Relaxed structures: R-3m RbLaSe2(0001) on F-43m BN(111)B

4 cells of RbLaSe2(0001) on 12 of BN(111)B, with [11-20] along [1-21]; the film is strained by −0.5% and −0.5% in the plane and +0.5% along its normal. The learned potential PET-MAD placed the film on the substrate, for up to three pairs of terminations. DFT then relaxed up to 6 Å on each side of the interface, with the rest of the substrate held and the rest of the film rigid, and the same atoms of each slab alone.

The strained slab of R-3m RbLaSe2(0001) alone (12 La, 12 Rb and 24 Se atoms), relaxed in r2SCAN+rVV10:
48
Lattice="0 8.8441 0 -7.6592 -4.422 0 0 0 38.4" pbc="T T F"
Rb -2.743 1.313 7.66
Rb -2.74 5.735 7.66
Se -1.441 3.524 9.628
Se -1.441 7.947 9.628
Se -5.238 1.314 9.687
Se -5.237 5.736 9.687
La -0.123 1.313 11.246
La -0.123 5.735 11.247
La -3.997 -0.898 11.315
La -3.997 3.524 11.316
Se -6.558 -0.9 12.898
Se -2.672 1.312 12.905
Se -6.558 3.522 12.898
Se -2.673 5.734 12.905
Rb -5.252 1.311 15.226
Rb -1.422 3.522 15.226
Rb -5.252 5.733 15.226
Rb -1.422 7.944 15.226
Se -3.975 -0.9 17.565
Se -0.146 1.311 17.565
Se -3.975 3.522 17.565
Se -0.146 5.733 17.565
La -6.529 -0.9 19.187
La -2.699 1.311 19.187
La -6.529 3.522 19.187
La -2.699 5.733 19.187
Se -5.252 1.311 20.809
Se -1.422 3.522 20.809
Se -5.252 5.733 20.809
Se -1.422 7.944 20.809
Rb -3.975 -0.9 23.148
Rb -0.146 1.311 23.148
Rb -3.975 3.522 23.148
Rb -0.146 5.733 23.148
Se -6.529 -0.9 25.487
Se -2.699 1.311 25.487
Se -6.529 3.522 25.487
Se -2.699 5.733 25.487
La -5.277 1.309 27.125
La -1.399 3.521 27.089
La -5.277 5.731 27.125
La -1.399 7.943 27.089
Se -3.967 -0.901 28.736
Se -0.144 1.311 28.699
Se -3.967 3.521 28.736
Se -0.144 5.733 28.699
Rb -2.673 1.306 30.743
Rb -2.673 5.728 30.743

The interface (108 B, 12 La, 108 N, 12 Rb and 24 Se atoms), relaxed in r2SCAN+rVV10:
264
Lattice="0 8.8441 0 -7.6592 -4.422 0 0 0 56" pbc="T T F"
B -6.435 -2.24 6.618
B -5.106 0.06 6.62
B 0 0.06 6.62
B -6.33 2.182 6.62
B -3.882 2.182 6.618
B -1.224 2.182 6.62
B -2.553 4.482 6.62
B -3.777 6.604 6.62
B -1.329 6.604 6.618
N -6.429 -3.657 6.804
N -5.106 -1.474 6.756
N -6.336 0.764 6.807
N -3.876 0.765 6.804
N -1.23 0.764 6.807
N -5.106 2.897 6.805
N -2.553 2.948 6.756
N 0 2.897 6.805
N -3.783 5.186 6.807
N -1.323 5.187 6.804
N -2.553 7.319 6.805
N 0 7.37 6.756
B -2.553 -1.463 8.372
B -6.392 0.733 8.371
B -3.82 0.733 8.37
B -1.286 0.733 8.371
B -5.106 2.959 8.372
B 0 2.959 8.372
B -6.373 5.155 8.37
B -3.839 5.155 8.371
B -1.267 5.155 8.37
B -5.106 -1.473 8.466
B -2.553 2.949 8.466
B 0 7.371 8.466
N -5.107 -2.948 8.906
N -6.384 -0.737 8.906
N -3.83 -0.736 8.906
N -1.278 -0.737 8.906
N -5.107 1.474 8.932
N -2.554 1.474 8.906
N -0.001 1.474 8.932
N -6.383 3.686 8.906
N -3.831 3.685 8.906
N -1.277 3.686 8.906
N -2.554 5.896 8.932
N -0.001 5.896 8.906
B -5.106 -2.948 10.479
B -6.383 -0.737 10.479
B -3.83 -0.737 10.479
B -1.276 -0.737 10.479
B -5.106 1.474 10.479
B -2.553 1.474 10.479
B 0 1.474 10.479
B -6.383 3.685 10.479
B -3.83 3.685 10.479
B -1.276 3.685 10.479
B -2.553 5.896 10.479
B 0 5.896 10.479
N -6.383 -2.211 11
N -3.83 -2.211 11
N -5.106 0 11
N -2.553 0 11
N 0 0 11
N -6.383 2.211 11
N -3.83 2.211 11
N -1.276 2.211 11
N -5.106 4.422 11
N -2.553 4.422 11
N 0 4.422 11
N -1.276 6.633 11
B -6.383 -2.211 12.564
B -3.83 -2.211 12.564
B -5.106 0 12.564
B -2.553 0 12.564
B 0 0 12.564
B -6.383 2.211 12.564
B -3.83 2.211 12.564
B -1.276 2.211 12.564
B -5.106 4.422 12.564
B -2.553 4.422 12.564
B 0 4.422 12.564
B -1.276 6.633 12.564
N -6.383 -3.685 13.085
N -5.106 -1.474 13.085
N -2.553 -1.474 13.085
N -6.383 0.737 13.085
N -3.83 0.737 13.085
N -1.276 0.737 13.085
N -5.106 2.948 13.085
N -2.553 2.948 13.085
N 0 2.948 13.085
N -3.83 5.159 13.085
N -1.276 5.159 13.085
N 0 7.37 13.085
B -6.383 -3.685 14.648
B -5.106 -1.474 14.648
B -2.553 -1.474 14.648
B -6.383 0.737 14.648
B -3.83 0.737 14.648
B -1.276 0.737 14.648
B -5.106 2.948 14.648
B -2.553 2.948 14.648
B 0 2.948 14.648
B -3.83 5.159 14.648
B -1.276 5.159 14.648
B 0 7.37 14.648
N -5.106 -2.948 15.169
N -6.383 -0.737 15.169
N -3.83 -0.737 15.169
N -1.276 -0.737 15.169
N -5.106 1.474 15.169
N -2.553 1.474 15.169
N 0 1.474 15.169
N -6.383 3.685 15.169
N -3.83 3.685 15.169
N -1.276 3.685 15.169
N -2.553 5.896 15.169
N 0 5.896 15.169
B -5.106 -2.948 16.733
B -6.383 -0.737 16.733
B -3.83 -0.737 16.733
B -1.276 -0.737 16.733
B -5.106 1.474 16.733
B -2.553 1.474 16.733
B 0 1.474 16.733
B -6.383 3.685 16.733
B -3.83 3.685 16.733
B -1.276 3.685 16.733
B -2.553 5.896 16.733
B 0 5.896 16.733
N -6.383 -2.211 17.254
N -3.83 -2.211 17.254
N -5.106 0 17.254
N -2.553 0 17.254
N 0 0 17.254
N -6.383 2.211 17.254
N -3.83 2.211 17.254
N -1.276 2.211 17.254
N -5.106 4.422 17.254
N -2.553 4.422 17.254
N 0 4.422 17.254
N -1.276 6.633 17.254
B -6.383 -2.211 18.817
B -3.83 -2.211 18.817
B -5.106 0 18.817
B -2.553 0 18.817
B 0 0 18.817
B -6.383 2.211 18.817
B -3.83 2.211 18.817
B -1.276 2.211 18.817
B -5.106 4.422 18.817
B -2.553 4.422 18.817
B 0 4.422 18.817
B -1.276 6.633 18.817
N -6.383 -3.685 19.339
N -5.106 -1.474 19.339
N -2.553 -1.474 19.339
N -6.383 0.737 19.339
N -3.83 0.737 19.339
N -1.276 0.737 19.339
N -5.106 2.948 19.339
N -2.553 2.948 19.339
N 0 2.948 19.339
N -3.83 5.159 19.339
N -1.276 5.159 19.339
N 0 7.37 19.339
B -6.385 -3.686 20.94
B -5.08 -1.491 20.893
B -2.582 -1.488 20.893
B -3.832 0.734 20.935
B -6.386 0.771 20.895
B -1.274 0.767 20.896
B -7.631 2.928 20.898
B -5.138 2.931 20.892
B -2.521 2.929 20.893
B -0.028 2.93 20.897
B -3.83 5.192 20.892
B -1.276 5.154 20.939
N -6.382 -0.736 21.31
N -3.829 3.684 21.3
N -1.277 8.104 21.312
N -7.656 -2.951 21.456
N -5.11 -2.95 21.455
N -3.832 -0.734 21.456
N -5.103 1.471 21.453
N -2.559 1.468 21.452
N -6.383 3.688 21.453
N -1.275 3.685 21.456
N -2.548 5.896 21.453
N -0.006 5.89 21.456
B -6.379 -0.735 22.715
B -1.283 -0.736 22.72
B -3.83 3.686 22.701
B -5.053 -2.916 23.135
B -3.832 -0.807 23.133
B -5.174 1.51 23.132
B -2.485 1.506 23.127
B -2.612 5.928 23.127
B -7.6 1.51 23.161
B -0.059 1.508 23.164
B -6.391 3.619 23.156
B -1.272 3.611 23.154
N -3.828 2.299 23.541
N -3.831 -2.212 23.566
N -6.383 -2.116 23.568
N -7.583 -0.045 23.569
N -5.187 -0.045 23.566
N -2.476 -0.05 23.561
N -0.085 -0.046 23.573
N -6.38 2.213 23.575
N -1.281 2.207 23.582
N -5.027 4.373 23.558
N -2.629 4.373 23.553
N -1.281 6.72 23.567
B -6.406 -0.736 24.285
B -3.824 3.676 24.263
B -1.26 8.096 24.298
Rb -3.676 1.139 26.269
Rb -3.651 5.851 26.36
Se -2.385 3.474 28.233
Se -6.176 -3.122 28.343
Se -2.272 -0.918 28.283
Se -6.175 1.227 28.313
La -1.037 1.296 29.887
La -4.931 3.477 29.896
La -1.037 5.672 29.877
La -4.908 -0.94 29.954
Se -7.458 -0.934 31.55
Se -3.6 1.282 31.531
Se -7.479 3.475 31.52
Se -3.595 5.676 31.523
Rb -6.172 -3.152 33.861
Rb -2.342 -0.941 33.861
Rb -6.172 1.27 33.861
Rb -2.342 3.481 33.861
Se -4.895 -0.941 36.201
Se -1.066 1.27 36.201
Se -4.895 3.481 36.201
Se -1.066 5.692 36.201
La -7.449 -0.941 37.822
La -3.619 1.27 37.822
La -7.449 3.481 37.822
La -3.619 5.692 37.822
Se -6.172 -3.152 39.444
Se -2.342 -0.941 39.444
Se -6.172 1.27 39.444
Se -2.342 3.481 39.444
Rb -4.895 -0.941 41.783
Rb -1.066 1.27 41.783
Rb -4.895 3.481 41.783
Rb -1.066 5.692 41.783
Se -7.449 -0.941 44.123
Se -3.619 1.27 44.123
Se -7.449 3.481 44.123
Se -3.619 5.692 44.123
La -2.319 -0.942 45.725
La -2.319 3.48 45.725
La -6.197 -3.154 45.761
La -6.197 1.268 45.761
Se -1.064 1.269 47.335
Se -1.064 5.691 47.335
Se -4.887 -0.943 47.372
Se -4.887 3.479 47.372
Rb -3.593 1.264 49.379
Rb -3.593 5.686 49.379
